Relaxed structures: amorphous Si0.7Be0.3O1.7 on GaN

The learned potential PET-MAD made the insulator by melting and quenching. DFT then relaxed each cell, the stacks only partly.

A periodic stack with two interfaces, and hydrogen caps where the channel is cut (Be14Ga120H18N120O89Si33), relaxed in r2SCAN:
394
Lattice="9.5674 5.5237 0 -9.5674 5.5237 0 0 0 48.4524" pbc="T T T"
Ga -4.76 8.292 0.046
Ga 1.637 8.292 0.048
Ga -1.616 2.796 0.07
Ga -6.352 5.521 0.067
Ga -1.598 8.284 0.118
Ga 0.045 11.017 0.116
N -4.734 4.525 0.526
N 1.686 4.654 0.489
N -0.003 1.836 0.615
N 3.204 1.858 0.639
N -1.541 4.642 0.608
N 4.84 4.613 0.641
N 0.018 7.366 0.589
N -7.955 4.601 0.739
N 7.981 4.615 0.661
N 6.402 7.342 0.715
N -3.174 7.373 0.728
N 3.182 7.383 0.727
Ga -4.771 4.584 2.544
Ga 1.609 4.618 2.515
Ga 0 1.843 2.587
Ga 3.188 1.848 2.588
Ga -1.585 4.618 2.566
Ga 4.79 4.607 2.593
Ga 7.967 4.608 2.613
Ga -3.191 7.365 2.631
Ga 0.006 7.358 2.569
Ga 3.189 7.367 2.631
Ga 6.376 7.36 2.626
Ga 1.597 10.123 2.641
N 0 0 3.237
N -4.784 2.762 3.237
N -1.595 2.762 3.237
N 1.595 2.762 3.237
N 4.784 2.762 3.237
N -6.378 5.524 3.237
N -3.189 5.524 3.237
N 0 5.524 3.237
N 3.189 5.524 3.237
N 6.378 5.524 3.237
N -1.595 8.286 3.237
N 1.595 8.286 3.237
Ga 0 0 5.194
Ga -4.784 2.762 5.194
Ga -1.595 2.762 5.194
Ga 1.595 2.762 5.194
Ga 4.784 2.762 5.194
Ga -6.378 5.524 5.194
Ga -3.189 5.524 5.194
Ga 0 5.524 5.194
Ga 3.189 5.524 5.194
Ga 6.378 5.524 5.194
Ga -1.595 8.286 5.194
Ga 1.595 8.286 5.194
N -3.189 1.841 5.835
N 0 1.841 5.835
N 3.189 1.841 5.835
N -7.973 4.603 5.835
N -4.784 4.603 5.835
N -1.595 4.603 5.835
N 1.595 4.603 5.835
N 4.784 4.603 5.835
N 7.973 4.603 5.835
N -3.189 7.365 5.835
N 0 7.365 5.835
N 3.189 7.365 5.835
Ga -3.189 1.841 7.791
Ga 0 1.841 7.791
Ga 3.189 1.841 7.791
Ga -7.973 4.603 7.791
Ga -4.784 4.603 7.791
Ga -1.595 4.603 7.791
Ga 1.595 4.603 7.791
Ga 4.784 4.603 7.791
Ga 7.973 4.603 7.791
Ga -3.189 7.365 7.791
Ga 0 7.365 7.791
Ga 3.189 7.365 7.791
N 0 0 8.432
N -4.784 2.762 8.432
N -1.595 2.762 8.432
N 1.595 2.762 8.432
N 4.784 2.762 8.432
N -6.378 5.524 8.432
N -3.189 5.524 8.432
N 0 5.524 8.432
N 3.189 5.524 8.432
N 6.378 5.524 8.432
N -1.595 8.286 8.432
N 1.595 8.286 8.432
Ga 0 0 10.389
Ga -4.784 2.762 10.389
Ga -1.595 2.762 10.389
Ga 1.595 2.762 10.389
Ga 4.784 2.762 10.389
Ga -6.378 5.524 10.389
Ga -3.189 5.524 10.389
Ga 0 5.524 10.389
Ga 3.189 5.524 10.389
Ga 6.378 5.524 10.389
Ga -1.595 8.286 10.389
Ga 1.595 8.286 10.389
N -3.189 1.841 11.029
N 0 1.841 11.029
N 3.189 1.841 11.029
N -7.973 4.603 11.029
N -4.784 4.603 11.029
N -1.595 4.603 11.029
N 1.595 4.603 11.029
N 4.784 4.603 11.029
N 7.973 4.603 11.029
N -3.189 7.365 11.029
N 0 7.365 11.029
N 3.189 7.365 11.029
H -3.189 1.841 12.049
H 0 1.841 12.049
H 3.189 1.841 12.049
H -7.973 4.603 12.049
H -1.595 4.603 12.049
H 4.784 4.603 12.049
H -3.189 7.365 12.049
H 0 7.365 12.049
H 3.189 7.365 12.049
H -3.189 1.841 16.009
H 0 1.841 16.009
H 3.189 1.841 16.009
H -7.973 4.603 16.009
H -1.595 4.603 16.009
H 4.784 4.603 16.009
H -3.189 7.365 16.009
H 0 7.365 16.009
H 3.189 7.365 16.009
N -3.189 1.841 17.029
N 0 1.841 17.029
N 3.189 1.841 17.029
N -7.973 4.603 17.029
N -4.784 4.603 17.029
N -1.595 4.603 17.029
N 1.595 4.603 17.029
N 4.784 4.603 17.029
N 7.973 4.603 17.029
N -3.189 7.365 17.029
N 0 7.365 17.029
N 3.189 7.365 17.029
Ga 0 0 17.669
Ga -4.784 2.762 17.669
Ga -1.595 2.762 17.669
Ga 1.595 2.762 17.669
Ga 4.784 2.762 17.669
Ga -6.378 5.524 17.669
Ga -3.189 5.524 17.669
Ga 0 5.524 17.669
Ga 3.189 5.524 17.669
Ga 6.378 5.524 17.669
Ga -1.595 8.286 17.669
Ga 1.595 8.286 17.669
N 0 0 19.626
N -4.784 2.762 19.626
N -1.595 2.762 19.626
N 1.595 2.762 19.626
N 4.784 2.762 19.626
N -6.378 5.524 19.626
N -3.189 5.524 19.626
N 0 5.524 19.626
N 3.189 5.524 19.626
N 6.378 5.524 19.626
N -1.595 8.286 19.626
N 1.595 8.286 19.626
Ga -3.189 1.841 20.266
Ga 0 1.841 20.266
Ga 3.189 1.841 20.266
Ga -7.973 4.603 20.266
Ga -4.784 4.603 20.266
Ga -1.595 4.603 20.266
Ga 1.595 4.603 20.266
Ga 4.784 4.603 20.266
Ga 7.973 4.603 20.266
Ga -3.189 7.365 20.266
Ga 0 7.365 20.266
Ga 3.189 7.365 20.266
N -3.189 1.841 22.223
N 0 1.841 22.223
N 3.189 1.841 22.223
N -7.973 4.603 22.223
N -4.784 4.603 22.223
N -1.595 4.603 22.223
N 1.595 4.603 22.223
N 4.784 4.603 22.223
N 7.973 4.603 22.223
N -3.189 7.365 22.223
N 0 7.365 22.223
N 3.189 7.365 22.223
Ga 0 0 22.863
Ga -4.784 2.762 22.863
Ga -1.595 2.762 22.863
Ga 1.595 2.762 22.863
Ga 4.784 2.762 22.863
Ga -6.378 5.524 22.863
Ga -3.189 5.524 22.863
Ga 0 5.524 22.863
Ga 3.189 5.524 22.863
Ga 6.378 5.524 22.863
Ga -1.595 8.286 22.863
Ga 1.595 8.286 22.863
N 0 0 24.82
N -4.784 2.762 24.82
N -1.595 2.762 24.82
N 1.595 2.762 24.82
N 4.784 2.762 24.82
N -6.378 5.524 24.82
N -3.189 5.524 24.82
N 0 5.524 24.82
N 3.189 5.524 24.82
N 6.378 5.524 24.82
N -1.595 8.286 24.82
N 1.595 8.286 24.82
Ga 3.17 1.83 25.435
Ga 7.962 4.596 25.449
Ga -3.169 7.377 25.44
Ga 1.594 10.12 25.443
Ga -3.197 1.845 25.482
Ga -0.006 1.846 25.499
Ga -4.812 4.596 25.475
Ga -1.575 4.581 25.483
Ga 1.607 4.611 25.496
Ga 4.779 4.63 25.455
Ga 0.007 7.372 25.477
Ga 3.176 7.364 25.47
N -7.974 4.604 27.334
N 3.182 1.841 27.368
N 1.615 4.628 27.437
N 4.764 4.607 27.416
N -0.016 7.372 27.398
N 3.14 7.366 27.375
N 6.313 7.371 27.399
N -1.653 10.084 27.352
N -0.023 1.856 27.464
N -4.833 4.637 27.474
N -1.597 4.559 27.497
N -3.168 7.371 27.552
Ga 4.743 2.777 27.784
Ga -3.199 5.485 27.847
Ga -0.012 11.02 27.95
Ga 1.593 2.796 28.086
Ga -6.479 5.544 28.128
Ga 0.032 5.54 28.075
Ga 6.371 5.524 28.059
Ga -1.519 8.316 28.14
Ga 1.6 8.313 28.062
Ga 4.712 8.273 28.082
Ga -1.663 2.675 28.196
Ga 3.189 5.568 28.158
O -0.344 10.563 29.639
O 1.947 2.898 29.839
O 6.432 5.494 29.845
O -7.019 5.848 29.809
O 4.254 8.428 29.816
O -2.016 2.392 29.949
O 0.137 5.687 29.854
O 3.642 5.843 29.879
O 1.42 8.552 29.854
O -1.081 8.083 30.116
Si 0.136 9.29 30.469
Si 2.052 1.563 30.743
Si 6.904 6.698 30.81
Si 3.983 7.144 30.772
Si -0.628 6.592 30.919
O -2.028 5.908 31.283
O 0.652 1.281 31.478
O 5.474 7.15 31.617
O -6.446 7.243 31.931
O 2.882 7.263 31.925
O -4.489 5.533 32.005
O 7.784 6.173 32.042
O 0.093 9.778 31.996
O 0.281 7.08 32.152
Si -0.239 0.3 32.385
Si -2.946 5.278 32.488
O -2.734 3.722 32.682
Si -5.75 6.121 32.838
Be -3.891 2.769 32.871
Si 1.711 6.798 32.951
O -6.715 4.876 33.301
O 1.669 5.305 33.444
O -2.694 6.263 33.776
O 0.019 0.482 33.934
O -4.993 2.906 33.874
O -5.218 6.943 34.117
O 2.013 7.87 34.241
Si 3.183 9.097 34.243
Be 1.87 4.519 34.743
Si -3.755 6.964 34.784
O -3.349 8.464 35.205
O 1.511 3.158 35.26
O 7.84 4.95 35.541
Si 9.301 5.615 35.483
O -6.226 4.105 35.806
O 5.248 5.322 35.83
O 2.53 5.433 35.813
Be 2.044 6.959 36.038
Si 6.49 4.298 36.066
O -3.906 6.033 36.102
O 0.886 10.208 36.056
O -0.233 1.481 36.324
Si 1.142 2.325 36.542
Be -5.242 3.036 36.531
Be -7.312 5.132 36.45
O -0.881 4.837 36.693
Si 3.893 5.617 36.702
O 0.647 7.148 36.664
O 3.532 7.25 36.797
O -7.202 6.763 36.89
O -3.831 3.238 36.984
Si -0.568 6.357 37.23
O -1.971 7.162 37.358
Si -3.476 6.532 37.563
O 6.578 3.983 37.671
O 0.769 3.189 37.936
Be -6.035 6.666 37.915
O 3.971 4.714 38.01
Si -0.569 4.062 38.109
O -4.692 7.541 38.061
Si -3.424 3.704 38.43
Be 5.074 3.743 38.428
O -6.102 5.26 38.481
O -3.318 5.339 38.62
O -1.839 3.311 38.78
O -0.294 5.65 38.837
Be -2.403 8.918 39.024
O -4.645 3.26 39.45
O -1.345 8.034 39.742
Si -5.846 4.341 39.77
O 5.859 3.755 39.89
Be -0.52 6.739 39.992
O 2.229 9.344 40.23
O -5.244 5.102 41.06
Be -1.149 8.488 41.22
Si 5.636 3.461 41.476
O -0.023 6.845 41.467
O -4.721 7.581 41.594
Si 1.384 9.633 41.599
O -0.237 9.687 41.609
O -2.424 8.852 42.104
O 4.684 4.504 42.232
O -7.76 5.564 42.18
O 2.455 5.909 42.249
Si -4.702 6.093 42.159
O 4.891 7.076 42.498
O -3.161 5.738 42.573
O 7.357 5.982 42.585
Si 1.212 6.906 42.555
O 1.804 8.406 42.573
Be -1.531 10.14 42.789
O -2.504 3.096 42.875
Si 3.949 5.784 42.886
Si 6.43 7.177 42.992
Be -2.353 4.513 43.143
O -5.572 5.95 43.531
Si -7.182 5.887 43.638
Be -2.52 6.539 43.757
O 0.657 6.61 44.057
O 1.821 1.749 44.206
O -1.573 5.375 44.239
O -1.159 9.856 44.343
O 0.586 4.007 44.499
O 3.895 5.733 44.499
O -3.142 7.642 44.512
O -7.685 4.649 44.571
O 6.167 7.063 44.775
Si -0.062 5.433 44.895
O -0.656 1.721 45.053
Si 0.782 2.545 45.125
Be 4.75 6.44 45.473
Si -2.091 1.67 45.747
Si -1.249 9.932 45.876
Si -3.278 7.601 46.072
Si 1.828 9.955 46.136
O -0.03 5.71 46.476
O 1.255 2.647 46.64
O 7.387 5.675 46.552
O -1.858 8.566 46.645
O -3.089 6.133 46.698
O -4.495 8.438 46.706
O 2.018 8.471 46.711
O 0.193 10.32 46.664
O -2.278 2.84 46.805
O -6.766 5.528 46.769
O 4.613 6.588 47.062
Ga 0.04 5.538 48.276
Ga 1.615 2.76 48.384
Ga -3.151 5.553 48.413
Ga 3.359 5.637 48.401
Ga 6.397 5.565 48.435
Ga 4.799 8.115 48.409
